Relaxed structures from a DFT study of these cases:
- a single Cu adatom on 4H-SiC(0001), with one H on each top Si atom
- a 2-atom Cu cluster on 4H-SiC(0001), with one H on each top Si atom
- a 3-atom Cu cluster on 4H-SiC(0001), with one H on each top Si atom
- a 4-atom Cu cluster on 4H-SiC(0001), with one H on each top Si atom
- a 5-atom Cu cluster on 4H-SiC(0001), with one H on each top Si atom
- a 6-atom Cu cluster on 4H-SiC(0001), with one H on each top Si atom

They can include metastable forms and reference structures, such as a clean host or a free molecule. Learned potentials proposed many of the starting structures, and made any amorphous part.

A slab (C48Cu4H24Si48), relaxed in r2SCAN+rVV10 with the first 36 atoms held:
124
Lattice="10.6518 0 0 -5.3259 9.2248 0 0 0 29.3" pbc="T T F"
H 0 0 2
H 5.326 0 2
H 2.663 1.537 2
H 7.989 1.537 2
H 0 3.075 2
H 5.326 3.075 2
H -2.663 4.612 2
H 2.663 4.612 2
H 0 6.15 2
H 5.326 6.15 2
H -2.663 7.687 2
H 2.663 7.687 2
C 0 0 3.098
C 5.326 0 3.098
C 2.663 1.537 3.098
C 7.989 1.537 3.098
C 0 3.075 3.098
C 5.326 3.075 3.098
C -2.663 4.612 3.098
C 2.663 4.612 3.098
C 0 6.15 3.098
C 5.326 6.15 3.098
C -2.663 7.687 3.098
C 2.663 7.687 3.098
Si 3.551 0 3.729
Si 8.876 0 3.729
Si 0.888 1.537 3.729
Si 6.214 1.537 3.729
Si -1.775 3.075 3.729
Si 3.551 3.075 3.729
Si 0.888 4.612 3.729
Si 6.214 4.612 3.729
Si -1.775 6.15 3.729
Si 3.551 6.15 3.729
Si -4.438 7.687 3.729
Si 0.888 7.687 3.729
C 3.554 0 5.615
C 8.877 0.001 5.62
C 0.887 1.536 5.62
C 6.219 1.538 5.619
C 3.552 3.073 5.611
C 8.876 3.073 5.62
C 0.885 4.608 5.617
C 6.212 4.615 5.615
C -1.777 6.15 5.611
C 3.55 6.151 5.617
C -4.44 7.691 5.619
C 0.89 7.687 5.617
Si 5.331 0.001 6.245
Si 2.666 1.537 6.241
Si 5.327 3.075 6.241
Si -2.664 4.614 6.241
Si 2.663 4.609 6.238
Si -0.002 6.148 6.238
Si 5.325 6.154 6.245
Si -2.663 7.688 6.241
Si 2.664 7.689 6.25
Si 10.649 0.002 6.256
Si 7.993 1.536 6.256
Si -0.003 3.069 6.253
C 5.333 0.002 8.128
C 2.667 1.536 8.119
C -0.004 3.068 8.144
C 5.327 3.075 8.12
C -2.665 4.615 8.119
C 2.664 4.607 8.114
C -0.005 6.148 8.114
C 5.324 6.157 8.128
C -2.663 7.688 8.12
C 2.664 7.688 8.138
C 10.648 0.003 8.152
C 7.994 1.535 8.152
Si 4.439 4.614 8.749
Si 1.77 6.14 8.741
Si -0.886 7.689 8.749
Si 1.78 0.002 8.758
Si 7.103 -0.001 8.784
Si -0.888 1.537 8.811
Si 4.441 1.538 8.757
Si 1.779 3.07 8.756
Si 7.101 3.08 8.759
Si -0.893 4.613 8.756
Si -3.551 6.152 8.757
Si 4.437 7.688 8.784
C 1.786 0.003 10.635
C 4.447 1.54 10.65
C 1.79 3.069 10.64
C 7.099 3.086 10.636
C -0.9 4.622 10.64
C 4.44 4.618 10.631
C 1.766 6.133 10.612
C -3.553 6.158 10.649
C -0.883 7.691 10.631
C 4.438 7.686 10.698
C 1.775 9.223 10.698
C -0.88 1.551 10.771
Si 2.669 4.612 11.246
Si -0.003 6.154 11.246
Si 2.67 1.536 11.262
Si 0.04 3.144 11.324
Si 5.324 3.087 11.251
Si 7.984 4.618 11.262
Si 5.329 6.138 11.275
Si -2.651 7.692 11.251
Si 2.646 7.658 11.28
Si -0.011 9.221 11.275
Si 7.953 1.558 11.353
Si -5.29 9.204 11.352
H 5.316 3.11 12.742
H 0.477 3.897 12.693
H 2.702 4.633 12.736
H -0.002 6.193 12.736
H -2.628 7.697 12.742
H 2.679 1.534 12.754
H 7.248 1.911 12.784
H 7.979 4.626 12.754
H 5.326 6.114 12.768
H 2.343 7.129 12.757
H -4.627 8.79 12.785
H -0.031 9.205 12.768
Cu 3.038 8.34 13.519
Cu -0.208 2.736 13.594
Cu 10.354 0.362 13.666
Cu 8.441 1.463 13.668

A slab (C48Cu4H24Si48), relaxed in r2SCAN+rVV10 with the first 36 atoms held:
124
Lattice="10.6518 0 0 -5.3259 9.2248 0 0 0 29.3" pbc="T T F"
H 0 0 2
H 5.326 0 2
H 2.663 1.537 2
H 7.989 1.537 2
H 0 3.075 2
H 5.326 3.075 2
H -2.663 4.612 2
H 2.663 4.612 2
H 0 6.15 2
H 5.326 6.15 2
H -2.663 7.687 2
H 2.663 7.687 2
C 0 0 3.098
C 5.326 0 3.098
C 2.663 1.537 3.098
C 7.989 1.537 3.098
C 0 3.075 3.098
C 5.326 3.075 3.098
C -2.663 4.612 3.098
C 2.663 4.612 3.098
C 0 6.15 3.098
C 5.326 6.15 3.098
C -2.663 7.687 3.098
C 2.663 7.687 3.098
Si 3.551 0 3.729
Si 8.876 0 3.729
Si 0.888 1.537 3.729
Si 6.214 1.537 3.729
Si -1.775 3.075 3.729
Si 3.551 3.075 3.729
Si 0.888 4.612 3.729
Si 6.214 4.612 3.729
Si -1.775 6.15 3.729
Si 3.551 6.15 3.729
Si -4.438 7.687 3.729
Si 0.888 7.687 3.729
C 3.551 -0.001 5.617
C 8.877 0.001 5.616
C 0.888 1.536 5.616
C 6.214 1.537 5.619
C -1.776 3.075 5.616
C 3.551 3.075 5.616
C 0.888 4.612 5.617
C 6.213 4.612 5.617
C -1.775 6.15 5.615
C 3.551 6.151 5.617
C -4.438 7.687 5.619
C 0.889 7.687 5.617
Si -0.001 0 6.248
Si 2.664 1.537 6.243
Si 7.989 1.536 6.248
Si -0.001 3.073 6.243
Si 5.325 3.075 6.246
Si -2.664 4.612 6.243
Si 2.664 4.613 6.243
Si 5.325 6.15 6.248
Si 0 6.151 6.243
Si -2.662 7.687 6.246
Si 2.665 7.69 6.245
Si 0.001 9.224 6.247
C 0 -0.001 8.131
C 2.665 1.537 8.125
C 7.989 1.536 8.131
C -0.001 3.072 8.126
C 5.325 3.075 8.131
C -2.664 4.613 8.125
C 2.664 4.613 8.128
C 5.325 6.15 8.133
C 0 6.151 8.128
C -2.662 7.686 8.131
C 2.667 7.692 8.125
C 0.001 9.223 8.132
Si 1.782 6.161 8.748
Si 1.777 0 8.761
Si 4.44 1.536 8.765
Si 9.763 1.534 8.769
Si 1.774 3.072 8.753
Si 7.101 3.075 8.762
Si -0.889 4.609 8.752
Si 4.439 4.614 8.765
Si 7.1 6.15 8.765
Si -0.887 7.688 8.765
Si 4.436 7.688 8.777
Si 1.778 9.222 8.776
C 1.784 0 10.647
C 1.77 3.067 10.647
C 7.098 3.082 10.648
C -0.892 4.603 10.645
C 1.782 6.162 10.633
C 7.101 0.004 10.662
C 4.439 1.537 10.657
C 9.762 1.533 10.665
C 4.434 4.615 10.672
C -3.551 6.15 10.658
C -0.884 7.684 10.672
C 4.444 7.689 10.662
Si 2.649 4.608 11.215
Si 0.003 6.135 11.214
Si 5.337 0.005 11.283
Si 2.666 1.533 11.268
Si 7.98 1.542 11.281
Si -0.004 3.068 11.269
Si 5.329 3.072 11.275
Si 7.984 4.612 11.269
Si 5.325 6.162 11.285
Si -2.667 7.688 11.276
Si -5.316 9.22 11.281
Si 2.681 7.719 11.404
H 5.327 0.011 12.775
H 2.657 1.543 12.76
H 7.956 1.593 12.765
H 0.009 3.094 12.761
H 5.334 3.069 12.766
H -2.651 4.61 12.76
H 2.576 4.584 12.782
H 0.013 6.056 12.781
H 5.334 6.158 12.777
H -2.671 7.692 12.766
H -5.259 9.224 12.765
Cu 1.707 6.037 13.117
Cu 2.832 7.972 13.675
H 8.897 0.002 14.462
Cu 1.985 6.528 15.43
Cu 3.148 8.502 15.845

A slab (C48Cu4H24Si48), relaxed in r2SCAN+rVV10 with the first 36 atoms held:
124
Lattice="10.6518 0 0 -5.3259 9.2248 0 0 0 29.3" pbc="T T F"
H 0 0 2
H 5.326 0 2
H 2.663 1.537 2
H 7.989 1.537 2
H 0 3.075 2
H 5.326 3.075 2
H -2.663 4.612 2
H 2.663 4.612 2
H 0 6.15 2
H 5.326 6.15 2
H -2.663 7.687 2
H 2.663 7.687 2
C 0 0 3.098
C 5.326 0 3.098
C 2.663 1.537 3.098
C 7.989 1.537 3.098
C 0 3.075 3.098
C 5.326 3.075 3.098
C -2.663 4.612 3.098
C 2.663 4.612 3.098
C 0 6.15 3.098
C 5.326 6.15 3.098
C -2.663 7.687 3.098
C 2.663 7.687 3.098
Si 3.551 0 3.729
Si 8.876 0 3.729
Si 0.888 1.537 3.729
Si 6.214 1.537 3.729
Si -1.775 3.075 3.729
Si 3.551 3.075 3.729
Si 0.888 4.612 3.729
Si 6.214 4.612 3.729
Si -1.775 6.15 3.729
Si 3.551 6.15 3.729
Si -4.438 7.687 3.729
Si 0.888 7.687 3.729
C 3.55 0 5.616
C 8.877 0 5.615
C 0.887 1.539 5.618
C 6.214 1.538 5.615
C -1.775 3.075 5.618
C 3.552 3.074 5.617
C 0.887 4.612 5.617
C 6.215 4.613 5.618
C -1.776 6.15 5.617
C 3.551 6.148 5.616
C -4.439 7.687 5.616
C 0.888 7.687 5.616
Si 0 0 6.246
Si 5.326 0.001 6.242
Si 2.663 1.537 6.247
Si 7.989 1.537 6.245
Si -0.001 3.076 6.249
Si 5.327 3.075 6.246
Si -2.662 4.612 6.248
Si 2.663 4.61 6.245
Si 0 6.149 6.245
Si 5.326 6.149 6.247
Si -2.664 7.687 6.245
Si 2.665 7.687 6.242
C 0.001 0 8.129
C 5.325 0.002 8.122
C 2.663 1.537 8.131
C 7.988 1.536 8.127
C -0.002 3.078 8.137
C 5.327 3.075 8.13
C -2.661 4.612 8.136
C 2.664 4.608 8.127
C 5.327 6.148 8.131
C 0.001 6.152 8.13
C -2.665 7.687 8.128
C 2.666 7.686 8.121
Si 1.775 0 8.767
Si 4.438 1.537 8.765
Si 9.762 1.535 8.766
Si 1.775 3.073 8.77
Si 7.101 3.071 8.765
Si -0.886 4.617 8.771
Si 4.438 4.611 8.768
Si -3.551 6.15 8.766
Si 1.782 6.149 8.754
Si -0.89 7.692 8.756
Si 4.439 7.688 8.764
Si 1.774 9.22 8.755
C 1.789 6.147 10.639
C -0.893 7.695 10.644
C 1.77 9.213 10.638
C 4.439 1.537 10.656
C 9.759 1.535 10.654
C 1.774 3.073 10.664
C 7.102 3.068 10.659
C -0.88 4.626 10.687
C 4.44 4.609 10.66
C 7.103 6.146 10.663
C 4.44 7.687 10.655
C -3.552 9.223 10.66
Si 0.022 6.18 11.246
Si 5.327 0 11.268
Si 10.65 0.001 11.279
Si 2.664 1.534 11.28
Si 7.983 1.517 11.268
Si -0.003 3.065 11.286
Si 5.325 3.071 11.282
Si 2.663 4.611 11.279
Si 7.986 4.601 11.266
Si 5.323 6.149 11.278
Si -2.662 7.688 11.279
Si 2.664 7.686 11.266
H 10.642 0.004 12.769
H 2.668 1.534 12.77
H 7.972 1.496 12.773
H -0.039 3.061 12.789
H 5.332 3.066 12.771
H 2.654 4.629 12.77
H 7.712 4.73 12.809
H 5.327 6.152 12.768
H 0.106 6.324 12.764
H -2.651 7.684 12.768
H 2.652 7.685 12.757
H 0.009 9.217 12.758
Cu -1.852 3.99 13.667
Cu -0.063 5.456 14.255
Cu 8.417 2.066 14.937
Cu -0.75 3.733 15.622

A slab (C48Cu4H24Si48), relaxed in r2SCAN+rVV10 with the first 36 atoms held:
124
Lattice="10.6518 0 0 -5.3259 9.2248 0 0 0 29.3" pbc="T T F"
H 0 0 2
H 5.326 0 2
H 2.663 1.537 2
H 7.989 1.537 2
H 0 3.075 2
H 5.326 3.075 2
H -2.663 4.612 2
H 2.663 4.612 2
H 0 6.15 2
H 5.326 6.15 2
H -2.663 7.687 2
H 2.663 7.687 2
C 0 0 3.098
C 5.326 0 3.098
C 2.663 1.537 3.098
C 7.989 1.537 3.098
C 0 3.075 3.098
C 5.326 3.075 3.098
C -2.663 4.612 3.098
C 2.663 4.612 3.098
C 0 6.15 3.098
C 5.326 6.15 3.098
C -2.663 7.687 3.098
C 2.663 7.687 3.098
Si 3.551 0 3.729
Si 8.876 0 3.729
Si 0.888 1.537 3.729
Si 6.214 1.537 3.729
Si -1.775 3.075 3.729
Si 3.551 3.075 3.729
Si 0.888 4.612 3.729
Si 6.214 4.612 3.729
Si -1.775 6.15 3.729
Si 3.551 6.15 3.729
Si -4.438 7.687 3.729
Si 0.888 7.687 3.729
C 8.877 0.001 5.617
C 0.889 1.537 5.617
C 6.214 1.538 5.619
C -1.775 3.075 5.616
C 3.551 3.074 5.617
C 0.888 4.612 5.618
C 6.213 4.612 5.617
C -1.776 6.15 5.617
C 3.551 6.15 5.616
C -4.438 7.687 5.619
C 0.888 7.688 5.616
C -1.774 9.224 5.616
Si 0.001 0.001 6.248
Si 5.326 0 6.248
Si 2.665 1.535 6.245
Si 7.99 1.538 6.246
Si 0 3.074 6.243
Si 5.326 3.075 6.248
Si -2.663 4.612 6.243
Si 2.665 4.612 6.243
Si 5.326 6.15 6.246
Si -0.001 6.152 6.243
Si -2.662 7.688 6.248
Si 2.664 7.688 6.244
C 0.001 0.002 8.133
C 5.326 0.001 8.131
C 2.667 1.533 8.126
C 7.991 1.539 8.131
C 0 3.075 8.128
C 5.325 3.076 8.133
C -2.664 4.612 8.126
C 2.664 4.613 8.128
C 5.325 6.15 8.131
C -0.001 6.153 8.127
C -2.663 7.688 8.131
C 2.665 7.688 8.126
Si 1.782 3.065 8.748
Si 1.779 0.003 8.777
Si 7.103 0.001 8.762
Si -0.886 1.537 8.766
Si 4.436 1.537 8.777
Si 7.1 3.075 8.766
Si -0.889 4.617 8.754
Si 4.439 4.612 8.765
Si -3.55 6.15 8.762
Si 1.774 6.154 8.753
Si -0.889 7.692 8.769
Si 4.44 7.689 8.766
C 7.11 0 10.648
C 1.783 3.063 10.634
C -0.891 4.622 10.648
C 7.099 6.143 10.648
C 1.771 6.158 10.648
C -0.883 1.541 10.673
C 4.443 1.537 10.662
C 7.101 3.076 10.658
C 4.435 4.611 10.673
C -0.89 7.692 10.666
C 4.439 7.688 10.658
C -3.551 9.221 10.662
Si 0.004 3.09 11.216
Si 2.649 4.617 11.216
Si 5.335 0.006 11.281
Si 7.986 1.537 11.276
Si 5.325 3.063 11.284
Si 7.984 4.613 11.27
Si -0.004 6.157 11.271
Si 5.329 6.154 11.276
Si -2.672 7.683 11.281
Si 2.666 7.693 11.27
Si -5.314 9.22 11.284
Si 2.681 1.507 11.403
H 5.391 0.002 12.766
H 7.981 1.534 12.767
H 5.334 3.068 12.776
H 0.02 3.165 12.782
H -2.653 4.615 12.761
H 2.577 4.643 12.782
H 0.011 6.132 12.762
H 5.334 6.156 12.767
H -2.697 7.632 12.765
H 2.658 7.681 12.761
H 5.329 9.215 12.776
Cu 1.714 3.187 13.129
Cu 2.831 1.248 13.675
H -1.768 9.206 14.463
Cu 1.998 2.699 15.438
Cu 3.14 0.708 15.842

A slab (C48Cu4H24Si48), relaxed in PBEsol with the first 36 atoms held:
124
Lattice="10.6518 0 0 -5.3259 9.2248 0 0 0 29.3" pbc="T T F"
H 0 0 2
H 5.326 0 2
H 2.663 1.537 2
H 7.989 1.537 2
H 0 3.075 2
H 5.326 3.075 2
H -2.663 4.612 2
H 2.663 4.612 2
H 0 6.15 2
H 5.326 6.15 2
H -2.663 7.687 2
H 2.663 7.687 2
C 0 0 3.098
C 5.326 0 3.098
C 2.663 1.537 3.098
C 7.989 1.537 3.098
C 0 3.075 3.098
C 5.326 3.075 3.098
C -2.663 4.612 3.098
C 2.663 4.612 3.098
C 0 6.15 3.098
C 5.326 6.15 3.098
C -2.663 7.687 3.098
C 2.663 7.687 3.098
Si 3.551 0 3.729
Si 8.876 0 3.729
Si 0.888 1.537 3.729
Si 6.214 1.537 3.729
Si -1.775 3.075 3.729
Si 3.551 3.075 3.729
Si 0.888 4.612 3.729
Si 6.214 4.612 3.729
Si -1.775 6.15 3.729
Si 3.551 6.15 3.729
Si -4.438 7.687 3.729
Si 0.888 7.687 3.729
C 3.555 -0.001 5.616
C 8.877 0 5.62
C 0.887 1.536 5.62
C 6.219 1.538 5.62
C 3.552 3.073 5.611
C 8.876 3.073 5.62
C 0.885 4.607 5.618
C 6.212 4.615 5.616
C -1.777 6.15 5.611
C 3.55 6.151 5.617
C -4.44 7.692 5.62
C 0.89 7.687 5.617
Si 5.331 0.001 6.247
Si 2.666 1.537 6.242
Si 5.327 3.075 6.243
Si -2.665 4.614 6.242
Si 2.663 4.609 6.239
Si -0.003 6.148 6.239
Si 5.325 6.154 6.247
Si -2.663 7.688 6.242
Si 10.648 0.003 6.258
Si 7.994 1.536 6.259
Si -0.003 3.069 6.255
Si 2.664 7.689 6.252
C 5.334 0.002 8.132
C 2.668 1.536 8.121
C -0.004 3.068 8.147
C 5.327 3.075 8.123
C -2.666 4.616 8.121
C 2.665 4.606 8.116
C -0.005 6.148 8.116
C 5.324 6.157 8.132
C -2.662 7.688 8.123
C 2.664 7.688 8.142
C 10.648 0.004 8.154
C 7.995 1.535 8.155
Si 1.77 6.14 8.742
Si 1.781 0.002 8.76
Si 7.104 0 8.788
Si -0.888 1.537 8.816
Si 4.441 1.538 8.762
Si 1.78 3.07 8.759
Si 7.101 3.081 8.761
Si -0.894 4.613 8.759
Si 4.439 4.614 8.753
Si -3.551 6.152 8.762
Si -0.886 7.689 8.753
Si 4.437 7.689 8.789
C 1.784 0.003 10.636
C 1.791 3.068 10.644
C 7.1 3.084 10.637
C -0.901 4.623 10.644
C 4.439 4.618 10.638
C 1.766 6.133 10.614
C -0.883 7.691 10.638
C 7.102 0 10.703
C 4.446 1.539 10.655
C -3.553 6.157 10.655
C 4.438 7.688 10.703
C -0.879 1.553 10.774
Si 2.669 1.534 11.267
Si 0.041 3.145 11.326
Si 5.326 3.086 11.255
Si 2.666 4.613 11.252
Si 7.984 4.616 11.268
Si 5.329 6.139 11.283
Si -0.001 6.152 11.252
Si -2.653 7.693 11.255
Si 2.645 7.656 11.283
Si -0.01 9.222 11.282
Si 7.955 1.56 11.362
Si -5.29 9.208 11.361
H 0.495 3.926 12.706
H 2.672 1.529 12.773
H 7.23 1.963 12.803
H 5.327 3.107 12.761
H 2.693 4.639 12.757
H 7.978 4.618 12.773
H 5.323 6.12 12.789
H 0.008 6.189 12.757
H 2.332 7.11 12.777
H -2.637 7.705 12.76
H -4.573 8.802 12.805
H -0.024 9.206 12.789
Cu 3.043 8.352 13.488
Cu 10.358 0.364 13.649
Cu -0.208 2.737 13.576
Cu 8.441 1.47 13.65

A slab (C48Cu4H24Si48), relaxed in rev-vdW-DF2 with the first 36 atoms held:
124
Lattice="10.6518 0 0 -5.3259 9.2248 0 0 0 29.3" pbc="T T F"
H 0 0 2
H 5.326 0 2
H 2.663 1.537 2
H 7.989 1.537 2
H 0 3.075 2
H 5.326 3.075 2
H -2.663 4.612 2
H 2.663 4.612 2
H 0 6.15 2
H 5.326 6.15 2
H -2.663 7.687 2
H 2.663 7.687 2
C 0 0 3.098
C 5.326 0 3.098
C 2.663 1.537 3.098
C 7.989 1.537 3.098
C 0 3.075 3.098
C 5.326 3.075 3.098
C -2.663 4.612 3.098
C 2.663 4.612 3.098
C 0 6.15 3.098
C 5.326 6.15 3.098
C -2.663 7.687 3.098
C 2.663 7.687 3.098
Si 3.551 0 3.729
Si 8.876 0 3.729
Si 0.888 1.537 3.729
Si 6.214 1.537 3.729
Si -1.775 3.075 3.729
Si 3.551 3.075 3.729
Si 0.888 4.612 3.729
Si 6.214 4.612 3.729
Si -1.775 6.15 3.729
Si 3.551 6.15 3.729
Si -4.438 7.687 3.729
Si 0.888 7.687 3.729
C 3.555 -0.001 5.622
C 8.877 0.001 5.628
C 0.887 1.535 5.628
C 6.219 1.538 5.627
C 3.552 3.073 5.618
C 8.876 3.073 5.628
C 0.885 4.607 5.624
C 6.212 4.615 5.622
C -1.777 6.15 5.618
C 3.549 6.151 5.624
C -4.44 7.692 5.627
C 0.89 7.687 5.624
Si 5.332 0.001 6.259
Si 10.648 0.003 6.272
Si 2.666 1.536 6.254
Si 7.994 1.536 6.272
Si -0.003 3.069 6.267
Si 5.327 3.075 6.254
Si -2.665 4.614 6.254
Si 2.663 4.609 6.25
Si -0.003 6.148 6.25
Si 5.324 6.155 6.259
Si -2.663 7.688 6.254
Si 2.664 7.689 6.264
C 2.667 1.536 8.138
C 5.327 3.076 8.14
C -2.666 4.615 8.138
C 2.664 4.606 8.133
C -0.005 6.148 8.133
C -2.662 7.688 8.14
C 5.335 0.002 8.15
C 10.647 0.004 8.176
C 7.995 1.535 8.176
C -0.004 3.067 8.166
C 5.324 6.158 8.15
C 2.664 7.688 8.16
Si 1.782 0.002 8.783
Si -0.887 1.538 8.843
Si 4.442 1.538 8.782
Si 1.78 3.07 8.781
Si 7.101 3.081 8.783
Si -0.894 4.614 8.781
Si 4.439 4.614 8.774
Si 1.769 6.139 8.764
Si -3.551 6.153 8.782
Si -0.886 7.689 8.774
Si 4.436 7.688 8.813
Si 1.778 9.223 8.813
C 1.764 6.13 10.64
C 1.787 0.004 10.666
C 4.448 1.54 10.681
C 1.792 3.067 10.671
C 7.099 3.087 10.666
C -0.902 4.623 10.671
C 4.44 4.619 10.663
C -3.553 6.159 10.681
C -0.883 7.691 10.663
C 4.435 7.687 10.739
C 1.777 9.221 10.738
C -0.878 1.553 10.822
Si 2.673 1.536 11.301
Si 5.324 3.087 11.29
Si 2.668 4.612 11.285
Si 7.983 4.62 11.301
Si 5.33 6.137 11.318
Si -0.003 6.154 11.285
Si -2.651 7.691 11.29
Si 2.643 7.651 11.324
Si -0.012 9.221 11.318
Si 7.949 1.561 11.391
Si 0.044 3.151 11.364
Si -5.285 9.203 11.391
H 0.485 3.911 12.723
H 2.685 1.534 12.802
H 7.245 1.906 12.822
H 5.317 3.11 12.792
H 2.703 4.632 12.785
H 7.974 4.631 12.802
H 5.331 6.106 12.819
H -0.002 6.194 12.785
H 2.344 7.131 12.795
H -2.628 7.697 12.791
H -4.629 8.781 12.823
H -0.04 9.207 12.819
Cu 3.031 8.329 13.647
Cu -0.202 2.742 13.677
Cu 10.367 0.352 13.761
Cu 8.43 1.47 13.762

A slab (C48Cu4H24Si48), relaxed in PBEsol with the first 36 atoms held:
124
Lattice="10.6518 0 0 -5.3259 9.2248 0 0 0 29.3" pbc="T T F"
H 0 0 2
H 5.326 0 2
H 2.663 1.537 2
H 7.989 1.537 2
H 0 3.075 2
H 5.326 3.075 2
H -2.663 4.612 2
H 2.663 4.612 2
H 0 6.15 2
H 5.326 6.15 2
H -2.663 7.687 2
H 2.663 7.687 2
C 0 0 3.098
C 5.326 0 3.098
C 2.663 1.537 3.098
C 7.989 1.537 3.098
C 0 3.075 3.098
C 5.326 3.075 3.098
C -2.663 4.612 3.098
C 2.663 4.612 3.098
C 0 6.15 3.098
C 5.326 6.15 3.098
C -2.663 7.687 3.098
C 2.663 7.687 3.098
Si 3.551 0 3.729
Si 8.876 0 3.729
Si 0.888 1.537 3.729
Si 6.214 1.537 3.729
Si -1.775 3.075 3.729
Si 3.551 3.075 3.729
Si 0.888 4.612 3.729
Si 6.214 4.612 3.729
Si -1.775 6.15 3.729
Si 3.551 6.15 3.729
Si -4.438 7.687 3.729
Si 0.888 7.687 3.729
C 3.549 0 5.619
C 8.877 0 5.615
C 0.887 1.539 5.619
C 6.213 1.538 5.615
C -1.775 3.076 5.619
C 3.551 3.073 5.617
C 0.889 4.612 5.617
C 6.215 4.612 5.619
C 3.552 6.147 5.619
C -1.775 6.15 5.617
C 0.889 7.688 5.615
C 6.213 7.686 5.617
Si 0 -0.001 6.246
Si 5.325 0 6.244
Si 7.988 1.536 6.244
Si 0 3.077 6.25
Si 5.326 3.075 6.247
Si -2.661 4.614 6.249
Si 2.664 4.609 6.248
Si 0.002 6.152 6.243
Si -2.666 7.686 6.248
Si 2.665 7.686 6.245
Si 2.661 1.538 6.251
Si 5.328 6.149 6.251
C 0.001 0 8.13
C 5.324 0.002 8.127
C 2.66 1.538 8.138
C 7.987 1.534 8.126
C -0.002 3.078 8.139
C 5.326 3.075 8.13
C -2.659 4.612 8.138
C 2.663 4.605 8.133
C 5.329 6.147 8.139
C 0.005 6.157 8.125
C -2.668 7.684 8.133
C 2.667 7.686 8.127
Si 4.437 1.538 8.767
Si 9.76 1.534 8.762
Si 1.771 3.074 8.781
Si 7.101 3.07 8.762
Si -0.88 4.626 8.763
Si 4.438 4.61 8.772
Si -3.548 6.146 8.78
Si 1.782 6.147 8.759
Si -0.891 7.691 8.758
Si 4.441 7.687 8.767
Si -3.552 9.223 8.772
Si 1.773 9.22 8.762
C 9.754 1.533 10.645
C 7.102 3.065 10.649
C 1.79 6.146 10.644
C -0.897 7.696 10.642
C 4.436 1.541 10.658
C 1.763 3.072 10.689
C -0.869 4.642 10.677
C 4.438 4.608 10.665
C 7.108 6.136 10.689
C 4.444 7.687 10.658
C -3.553 9.222 10.665
C 1.769 9.214 10.652
Si 5.322 0.001 11.272
Si 10.648 0.003 11.28
Si 2.664 1.531 11.289
Si 7.982 1.524 11.276
Si -0.028 3.068 11.275
Si 5.329 3.072 11.281
Si 2.663 4.614 11.289
Si 8.001 4.583 11.273
Si 5.322 6.147 11.287
Si 0.034 6.202 11.294
Si -2.659 7.687 11.287
Si 2.668 7.684 11.273
H 0.39 6.895 12.716
H 5.311 0.002 12.775
H 10.634 0.019 12.783
H 2.676 1.522 12.791
H 8.002 1.556 12.791
H -0.075 2.987 12.834
H 5.347 3.069 12.784
H 2.665 4.64 12.792
H 5.31 6.15 12.79
H -2.638 7.697 12.79
H 2.672 7.676 12.776
H 7.853 4.57 12.856
Cu -1.49 3.791 13.429
Cu -0.083 5.741 13.687
Cu 8.704 2.397 15.246
Cu -0.647 4.332 15.447

A slab (C48Cu4H24Si48), relaxed in rev-vdW-DF2 with the first 36 atoms held:
124
Lattice="10.6518 0 0 -5.3259 9.2248 0 0 0 29.3" pbc="T T F"
H 0 0 2
H 5.326 0 2
H 2.663 1.537 2
H 7.989 1.537 2
H 0 3.075 2
H 5.326 3.075 2
H -2.663 4.612 2
H 2.663 4.612 2
H 0 6.15 2
H 5.326 6.15 2
H -2.663 7.687 2
H 2.663 7.687 2
C 0 0 3.098
C 5.326 0 3.098
C 2.663 1.537 3.098
C 7.989 1.537 3.098
C 0 3.075 3.098
C 5.326 3.075 3.098
C -2.663 4.612 3.098
C 2.663 4.612 3.098
C 0 6.15 3.098
C 5.326 6.15 3.098
C -2.663 7.687 3.098
C 2.663 7.687 3.098
Si 3.551 0 3.729
Si 8.876 0 3.729
Si 0.888 1.537 3.729
Si 6.214 1.537 3.729
Si -1.775 3.075 3.729
Si 3.551 3.075 3.729
Si 0.888 4.612 3.729
Si 6.214 4.612 3.729
Si -1.775 6.15 3.729
Si 3.551 6.15 3.729
Si -4.438 7.687 3.729
Si 0.888 7.687 3.729
C 3.549 -0.001 5.624
C 8.877 0 5.623
C 0.887 1.539 5.626
C 6.214 1.537 5.623
C -1.774 3.075 5.625
C 3.551 3.074 5.623
C 0.889 4.613 5.625
C 6.215 4.612 5.625
C -1.775 6.149 5.625
C 3.552 6.149 5.624
C -4.439 7.687 5.624
C 0.888 7.687 5.624
Si 0 0 6.26
Si 5.325 0 6.257
Si 2.662 1.537 6.26
Si 7.989 1.537 6.258
Si 0 3.077 6.262
Si 5.326 3.074 6.259
Si -2.661 4.612 6.261
Si 2.665 4.611 6.259
Si 0 6.149 6.26
Si 5.327 6.149 6.26
Si -2.664 7.686 6.259
Si 2.664 7.687 6.257
C 0 0 8.15
C 5.324 0 8.145
C 7.989 1.536 8.147
C 5.326 3.073 8.149
C 2.665 4.61 8.148
C -2.665 7.686 8.149
C 2.666 7.688 8.144
C 2.661 1.537 8.151
C -0.001 3.078 8.157
C -2.661 4.611 8.155
C 5.326 6.149 8.151
C 0.001 6.15 8.152
Si 1.774 -0.001 8.793
Si 4.437 1.536 8.79
Si 9.763 1.537 8.791
Si 1.776 3.075 8.794
Si 7.1 3.071 8.787
Si -0.887 4.615 8.797
Si 4.439 4.611 8.791
Si -3.551 6.149 8.789
Si 1.782 6.149 8.782
Si -0.89 7.69 8.785
Si 4.439 7.687 8.79
Si 1.774 9.222 8.784
C 4.438 1.536 10.688
C 9.763 1.535 10.686
C 1.775 3.074 10.694
C 7.1 3.067 10.687
C -0.884 4.62 10.72
C 4.44 4.61 10.691
C -3.55 6.148 10.692
C 1.787 6.149 10.675
C -0.891 7.694 10.682
C 4.44 7.688 10.689
C -3.552 9.223 10.692
C 1.772 9.217 10.678
Si 5.328 0.001 11.312
Si 10.651 0 11.32
Si 2.664 1.535 11.319
Si 7.987 1.524 11.31
Si 0 3.064 11.326
Si 5.324 3.071 11.318
Si 2.664 4.612 11.317
Si 7.98 4.601 11.295
Si 5.323 6.15 11.316
Si 0.019 6.172 11.293
Si -2.662 7.688 11.318
Si 2.665 7.687 11.311
H 10.646 0.002 12.819
H 2.667 1.535 12.818
H 7.981 1.53 12.818
H -0.023 3.056 12.833
H 5.329 3.067 12.817
H 2.657 4.625 12.817
H 7.694 4.707 12.84
H 0.076 6.24 12.825
H 5.329 6.152 12.816
H -2.658 7.684 12.817
H 2.655 7.684 12.811
H 0.006 9.221 12.812
Cu -1.966 3.987 13.861
Cu -0.133 5.466 14.462
Cu 8.14 2.163 15.278
Cu -0.877 3.767 15.861
